Relaxed surfaces of Na2BiLuTe4 (Imma)

Miller indices refer to the conventional cell with roughly a = 8.9 Å, b = 8.9 Å, c = 12.6 Å. A slab's termination, or an adsorbate's site, needn't be the most stable one. Unless it was free, the lattice is the bulk crystal's, which may come from another functional.

A (110) slab (4 Bi, 4 Lu, 8 Na and 16 Te atoms), relaxed in r2SCAN+rVV10:
32
Lattice="8.8945 0 0 -0.0158 8.8945 0 0 0 24.8474" pbc="T T F"
Te 6.906 6.678 7.478
Te 2.144 6.682 7.572
Na 4.542 0.026 7.739
Te 2.199 2.43 7.672
Na 4.538 4.576 7.72
Te 6.858 2.408 7.813
Bi 0.07 8.85 7.922
Lu 0.066 4.583 8.05
Na 6.73 6.778 10.6
Bi 2.396 2.387 10.728
Na 2.348 6.766 10.711
Lu 6.725 2.329 10.805
Te 0.039 0.175 10.863
Te 0.044 4.469 10.95
Te 4.605 4.484 10.897
Te 4.594 0.187 10.955
Te 6.714 2.311 13.892
Te 2.424 6.853 13.897
Lu 4.576 0.176 14.042
Te 2.417 2.292 13.95
Te 6.718 6.866 13.984
Na 0.131 4.545 14.137
Bi 4.51 4.505 14.12
Na 0.127 0.163 14.247
Lu 2.31 6.832 16.798
Bi 6.938 6.82 16.925
Te 4.497 0.043 17.035
Na 2.325 2.359 17.128
Na 6.875 2.363 17.108
Te 4.467 4.702 17.176
Te 0.215 4.749 17.276
Te 0.211 8.882 17.369

A (001) slab (4 Bi, 4 Lu, 8 Na and 16 Te atoms), relaxed in r2SCAN+rVV10 with the first 16 atoms held:
32
Lattice="8.8195 0 0 0 8.9532 0 0 0 24.8116" pbc="T T F"
Te 0 0.13 10.843
Te 0 4.346 10.843
Te 4.41 0.13 10.897
Lu 2.205 2.238 10.87
Lu 6.615 2.238 10.87
Te 4.41 4.346 10.897
Na 2.205 6.715 10.87
Na 6.615 6.715 10.87
Te 2.227 2.238 13.915
Te 6.592 2.238 13.915
Na 0 0 14.017
Bi 4.41 0 14.017
Na 0 4.477 14.017
Bi 4.41 4.477 14.017
Te 2.227 6.715 14.12
Te 6.592 6.715 14.12
Na 4.41 4.515 7.707
Te 2.129 6.715 7.667
Te 6.69 6.715 7.667
Na 4.41 8.915 7.707
Te 2.214 2.238 7.885
Te 6.606 2.238 7.885
Bi 0 4.547 7.912
Bi 0 8.883 7.912
Lu 2.134 6.715 17.003
Lu 6.686 6.715 17.003
Na 2.126 2.238 17.157
Na 6.693 2.238 17.157
Te 4.41 4.659 17.215
Te 4.41 8.771 17.215
Te 0 4.666 17.332
Te 0 8.764 17.332

A (100) slab (6 Bi, 6 Lu, 12 Na and 24 Te atoms), relaxed in r2SCAN+rVV10:
48
Lattice="8.9532 0 0 0 12.5899 0 0 0 28.4692" pbc="T T F"
Na 0 0 7.633
Te 8.868 3.158 7.679
Te 0.085 9.432 7.679
Bi 0 6.295 7.921
Te 6.653 6.087 9.668
Te 2.301 6.503 9.668
Te 6.673 0.149 9.803
Na 2.203 3.18 9.795
Na 6.75 9.41 9.795
Te 2.28 12.441 9.803
Lu 7.114 3.145 9.981
Lu 1.839 9.445 9.981
Bi 0 0 11.933
Te 4.698 3.129 11.912
Na 0 6.295 11.907
Te 4.255 9.461 11.912
Bi 4.477 0 12.023
Na 4.477 6.295 12.071
Te 0.036 3.12 12.197
Te 8.918 9.47 12.197
Te 6.721 0.12 14.209
Na 2.479 3.147 14.235
Lu 6.691 3.147 14.235
Lu 2.262 9.442 14.235
Na 6.474 9.442 14.235
Te 2.232 12.47 14.209
Te 6.721 6.175 14.26
Te 2.232 6.415 14.26
Te 0.036 3.175 16.272
Te 8.918 9.415 16.272
Na 4.477 0 16.398
Bi 4.477 6.295 16.446
Bi 0 6.295 16.536
Na 0 0 16.562
Te 4.698 3.166 16.558
Te 4.255 9.424 16.558
Lu 7.114 3.15 18.489
Lu 1.839 9.44 18.489
Na 2.203 3.115 18.674
Te 6.673 6.146 18.666
Te 2.28 6.444 18.666
Na 6.75 9.475 18.674
Te 6.653 0.208 18.801
Te 2.301 12.382 18.801
Bi 0 0 20.548
Te 8.868 3.137 20.79
Na 0 6.295 20.836
Te 0.085 9.453 20.79

A (112) slab (6 Bi, 6 Lu, 12 Na and 24 Te atoms), relaxed in r2SCAN+rVV10 with the first 24 atoms held:
48
Lattice="8.8945 0 0 -0.1337 12.5668 0 0 0 28.6877" pbc="T T F"
Te 0.034 3.063 12.067
Te 4.313 3.139 12.082
Lu 4.365 6.189 12.128
Bi 8.812 6.189 12.128
Na 4.298 12.472 12.128
Na 8.745 12.472 12.128
Te 4.416 9.238 12.174
Te 8.695 9.314 12.189
Te 2.198 6.15 14.268
Te 6.538 6.257 14.268
Bi 2.17 3.023 14.352
Na 6.618 3.023 14.352
Na 2.104 9.307 14.352
Lu 6.551 9.307 14.352
Te 6.564 12.356 14.435
Te 2.009 12.463 14.435
Te 4.407 9.299 16.514
Te 8.686 9.375 16.529
Te 0.027 2.908 16.621
Te 4.307 2.983 16.636
Na 4.357 6.141 16.575
Na 8.804 6.141 16.575
Bi 4.29 12.425 16.575
Lu 8.737 12.425 16.575
Te 4.073 3.083 7.669
Te 4.245 9.359 7.7
Na 4.323 6.218 7.757
Bi 4.297 0.034 7.965
Na 6.463 3.053 9.734
Te 6.455 12.454 9.722
Te 2.051 0.108 9.764
Bi 6.218 9.324 9.846
Na 2.045 9.377 9.941
Lu 2.34 3.091 10.018
Te 2.142 6.099 9.998
Te 6.524 6.196 9.995
Lu 2.3 2.987 18.679
Te 6.555 12.401 18.721
Te 1.97 12.521 18.746
Te 1.945 5.943 18.788
Te 6.588 6.155 18.823
Na 2.044 9.18 18.77
Bi 6.257 9.163 18.805
Na 6.457 2.973 18.973
Lu 4.239 6.049 20.432
Na 4.256 12.46 20.836
Te 4.062 3.187 21.07
Te 4.274 8.961 21.054
